Relaxed surfaces of SiCo6Pt2 (Cmcm)

Miller indices refer to the conventional cell with roughly a = 7.7 Å, b = 4.5 Å, c = 12.3 Å. A slab's termination, or an adsorbate's site, needn't be the most stable one. Unless it was free, the lattice is the bulk crystal's, which may come from another functional.

A (001) slab (12 Co, 4 Pt and 2 Si atoms, net moment 22.6 μB), relaxed in r2SCAN:
18
Lattice="4.4615 0 0 -2.1358 3.9171 0 0 0 24.5749" pbc="T T F"
Pt 0.744 1.253 7.215
Co 2.998 2.567 7.247
Co 0.818 3.861 7.247
Si 1.519 2.558 9.119
Co 3.515 1.184 9.215
Co -0.643 3.653 9.215
Pt 0.801 1.349 11.097
Co 3.007 0.016 11.306
Co -1.425 2.648 11.306
Co 3.751 1.269 13.269
Co -0.681 3.901 13.269
Pt 1.525 2.568 13.478
Co 2.969 0.264 15.36
Co -1.189 2.733 15.36
Si 0.807 1.36 15.456
Co 1.508 0.056 17.328
Co -0.672 1.351 17.328
Pt 1.582 2.664 17.36

A (310) slab (60 Co, 20 Pt and 10 Si atoms, net moment 116.1 μB), relaxed in r2SCAN:
90
Lattice="7.8365 0 0 0 12.3273 0 0 0 23.9966" pbc="T T F"
Pt 1.361 7.341 7.129
Pt 1.361 11.15 7.129
Co 4.012 7.225 7.244
Co 4.012 11.266 7.244
Co 6.624 7.161 7.258
Co 6.624 11.33 7.258
Si 1.361 3.082 7.489
Co 4.272 3.082 7.631
Pt 2.678 1.114 7.74
Pt 2.678 5.049 7.74
Si 2.661 9.245 7.732
Co 5.177 9.245 7.679
Co 6.671 3.082 7.8
Co 5.262 0.92 7.909
Co 0.088 0.995 7.899
Co 0.088 5.168 7.899
Co 5.262 5.243 7.909
Co 7.66 9.245 7.976
Co 2.73 7.182 9.311
Co 2.73 11.309 9.311
Co 0.105 7.211 9.359
Co 0.105 11.28 9.359
Pt 5.337 7.387 9.451
Pt 5.337 11.104 9.451
Co 0.34 3.082 9.628
Co 2.787 3.082 9.587
Si 5.282 3.082 9.678
Co 1.356 9.245 9.951
Co 1.438 1.002 10.078
Co 3.993 0.958 10.105
Pt 6.636 1.127 10.101
Pt 6.636 5.037 10.101
Co 1.438 5.161 10.078
Co 3.993 5.206 10.105
Co 3.721 9.245 10.207
Si 6.732 9.245 10.203
Pt 1.464 7.278 11.597
Pt 1.464 11.213 11.597
Si 1.499 3.082 11.66
Co 4.152 3.082 11.674
Co 4.058 7.162 11.659
Co 6.682 7.15 11.672
Co 4.058 11.329 11.659
Co 6.682 11.341 11.672
Co 6.723 3.082 11.862
Co 5.302 9.245 12.134
Co 0.131 0.998 12.338
Co 5.343 0.987 12.324
Co 0.131 5.165 12.338
Co 5.343 5.177 12.324
Co 0.036 9.245 12.323
Si 2.689 9.245 12.337
Pt 2.724 1.114 12.399
Pt 2.724 5.049 12.399
Co 0.468 3.082 13.789
Si 5.293 3.082 13.794
Co 0.195 7.121 13.891
Co 2.751 7.166 13.919
Pt 5.389 7.29 13.896
Pt 5.389 11.201 13.896
Co 2.751 11.325 13.919
Co 0.195 11.37 13.891
Co 2.833 3.082 14.046
Si 6.743 9.245 14.318
Co 1.402 9.245 14.41
Co 3.849 9.245 14.369
Pt 6.688 1.224 14.546
Pt 6.688 4.94 14.546
Co 4.084 1.048 14.638
Co 4.084 5.116 14.638
Co 1.459 1.018 14.686
Co 1.459 5.145 14.686
Co 4.365 3.082 16.02
Co 6.763 7.084 16.088
Co 4.101 7.159 16.097
Co 4.101 11.332 16.097
Co 6.763 11.407 16.088
Co 5.354 9.245 16.196
Si 1.527 3.082 16.265
Co 6.848 3.082 16.317
Pt 1.511 7.278 16.257
Pt 1.511 11.213 16.257
Co 7.753 9.245 16.365
Si 2.828 9.245 16.508
Co 5.401 0.998 16.739
Co 5.401 5.166 16.739
Co 0.177 1.061 16.753
Co 0.177 5.103 16.753
Pt 2.828 1.177 16.868
Pt 2.828 4.986 16.868

A (010) slab (60 Co, 20 Pt and 10 Si atoms, net moment 118 μB), relaxed in r2SCAN:
90
Lattice="7.6726 0 0 0 12.3273 0 0 0 24.4792" pbc="T T F"
Pt 0 1.071 7.243
Pt 0 5.092 7.243
Co 2.512 1.099 7.429
Co 5.161 1.099 7.429
Co 2.512 5.064 7.429
Co 5.161 5.064 7.429
Si 0 9.245 7.372
Co 2.497 9.245 7.377
Co 5.176 9.245 7.377
Si 3.836 3.082 7.909
Co 1.237 7.187 8.032
Pt 3.836 7.199 7.983
Co 6.436 7.187 8.032
Co 1.237 11.304 8.032
Pt 3.836 11.292 7.983
Co 6.436 11.304 8.032
Co 1.326 3.082 8.151
Co 6.347 3.082 8.151
Co 1.319 9.245 9.433
Co 6.353 9.245 9.433
Co 1.285 0.982 9.516
Co 6.387 0.982 9.516
Co 1.285 5.182 9.516
Co 6.387 5.182 9.516
Si 3.836 9.245 9.507
Pt 3.836 1.26 9.62
Pt 3.836 4.903 9.62
Si 0 3.082 10.164
Co 2.606 7.173 10.298
Co 5.067 7.173 10.298
Co 2.606 11.318 10.298
Co 5.067 11.318 10.298
Pt 0 7.301 10.399
Pt 0 11.19 10.399
Co 2.252 3.082 10.616
Co 5.421 3.082 10.616
Co 2.328 9.245 11.568
Co 5.345 9.245 11.568
Co 2.574 0.944 11.849
Co 5.099 0.944 11.849
Pt 0 1.259 11.82
Pt 0 4.904 11.82
Co 2.574 5.219 11.849
Co 5.099 5.219 11.849
Si 0 9.245 11.976
Si 3.836 3.082 12.503
Co 1.263 7.108 12.63
Co 6.41 7.108 12.63
Co 1.263 11.383 12.63
Co 6.41 11.383 12.63
Pt 3.836 7.423 12.66
Pt 3.836 11.068 12.66
Co 1.508 3.082 12.911
Co 6.164 3.082 12.911
Co 1.584 9.245 13.863
Co 6.088 9.245 13.863
Pt 3.836 1.138 14.08
Pt 3.836 5.026 14.08
Co 1.23 1.009 14.181
Co 6.442 1.009 14.181
Co 1.23 5.155 14.181
Co 6.442 5.155 14.181
Si 3.836 9.245 14.315
Pt 0 7.424 14.859
Pt 0 11.067 14.859
Si 0 3.082 14.972
Co 2.517 3.082 15.047
Co 5.156 3.082 15.047
Co 2.551 7.145 14.963
Co 5.122 7.145 14.963
Co 2.551 11.346 14.963
Co 5.122 11.346 14.963
Co 2.51 9.245 16.328
Co 5.162 9.245 16.328
Co 2.599 1.023 16.447
Co 5.073 1.023 16.447
Co 2.599 5.141 16.447
Co 5.073 5.141 16.447
Pt 0 1.035 16.496
Pt 0 5.128 16.496
Si 0 9.245 16.57
Co 1.325 7.263 17.05
Co 6.348 7.263 17.05
Co 1.325 11.228 17.05
Co 6.348 11.228 17.05
Co 1.339 3.082 17.103
Si 3.836 3.082 17.107
Co 6.333 3.082 17.103
Pt 3.836 7.235 17.236
Pt 3.836 11.256 17.236

A (021) slab (60 Co, 20 Pt and 10 Si atoms, net moment 116.8 μB), relaxed in r2SCAN with the first 36 atoms held:
90
Lattice="7.6726 0 0 3.8363 12.536 0 0 0 25.1449" pbc="T T F"
Co 2.573 5.922 10.554
Co 5.099 5.922 10.554
Pt 7.673 6.114 10.598
Co 6.41 12.131 10.872
Co 8.935 12.131 10.872
Pt 3.836 12.327 10.9
Pt 7.673 9.848 11.288
Co 5.099 10.044 11.315
Co 10.246 10.044 11.315
Pt 7.673 3.525 11.59
Co 2.573 3.717 11.634
Co 5.099 3.717 11.634
Si 3.836 1.523 11.971
Co 1.453 1.478 12.218
Co 6.22 1.478 12.218
Co 2.384 7.747 12.209
Co 5.289 7.747 12.209
Si 7.673 7.702 12.456
Co 6.41 5.508 12.794
Co 8.935 5.508 12.794
Pt 3.836 5.701 12.838
Co 5.099 11.717 13.112
Co 10.246 11.717 13.112
Pt 7.673 11.913 13.14
Pt 3.836 9.434 13.528
Co 6.41 9.63 13.555
Co 8.935 9.63 13.555
Pt 3.836 3.111 13.83
Co 1.263 3.303 13.874
Co 6.41 3.303 13.874
Si 7.673 1.109 14.211
Co 6.22 7.334 14.449
Co 9.125 7.334 14.449
Co 2.384 1.064 14.458
Co 5.289 1.064 14.458
Si 3.836 7.288 14.696
Pt 7.674 4.394 7.135
Co 2.514 4.404 7.298
Co 5.16 4.404 7.299
Si 3.841 2.365 7.605
Co 1.34 2.279 7.782
Co 6.338 2.279 7.78
Co 5.195 8.512 7.97
Co 10.15 8.512 7.969
Si 7.673 8.518 8.066
Pt 3.836 6.42 8.254
Co 6.443 6.364 8.274
Co 8.903 6.364 8.273
Pt 3.835 0.205 8.552
Co 1.273 0.03 8.716
Co 6.398 0.03 8.716
Pt 3.836 10.345 9.004
Co 6.453 10.453 9.013
Co 8.891 10.454 9.012
Pt 3.836 3.951 9.442
Co 1.275 4.132 9.374
Co 6.398 4.131 9.374
Si 7.671 1.911 9.724
Co 2.362 1.882 9.995
Co 5.309 1.882 9.994
Co 6.236 8.148 10.044
Co 9.108 8.149 10.044
Si 3.835 8.106 10.133
Pt 7.673 5.292 15.045
Co 2.557 5.081 15.056
Co 5.116 5.081 15.056
Co 6.41 11.311 15.33
Co 8.936 11.311 15.33
Pt 3.837 11.482 15.389
Pt 7.673 9.025 15.741
Co 5.099 9.182 15.797
Co 10.246 9.183 15.797
Pt 7.673 2.654 16.136
Co 2.603 2.844 16.174
Co 5.069 2.844 16.174
Si 3.836 0.799 16.545
Co 1.473 0.598 16.68
Co 6.2 0.597 16.679
Co 2.465 6.896 16.74
Co 5.211 6.897 16.74
Co 6.361 4.743 17.127
Co 8.985 4.743 17.128
Si 7.675 6.836 17.059
Pt 3.837 4.789 17.305
Co 5.117 10.818 17.501
Co 10.231 10.818 17.501
Pt 7.675 11.2 17.575
Co 6.375 8.772 17.88
Co 8.972 8.773 17.88
Pt 3.838 8.655 18.023
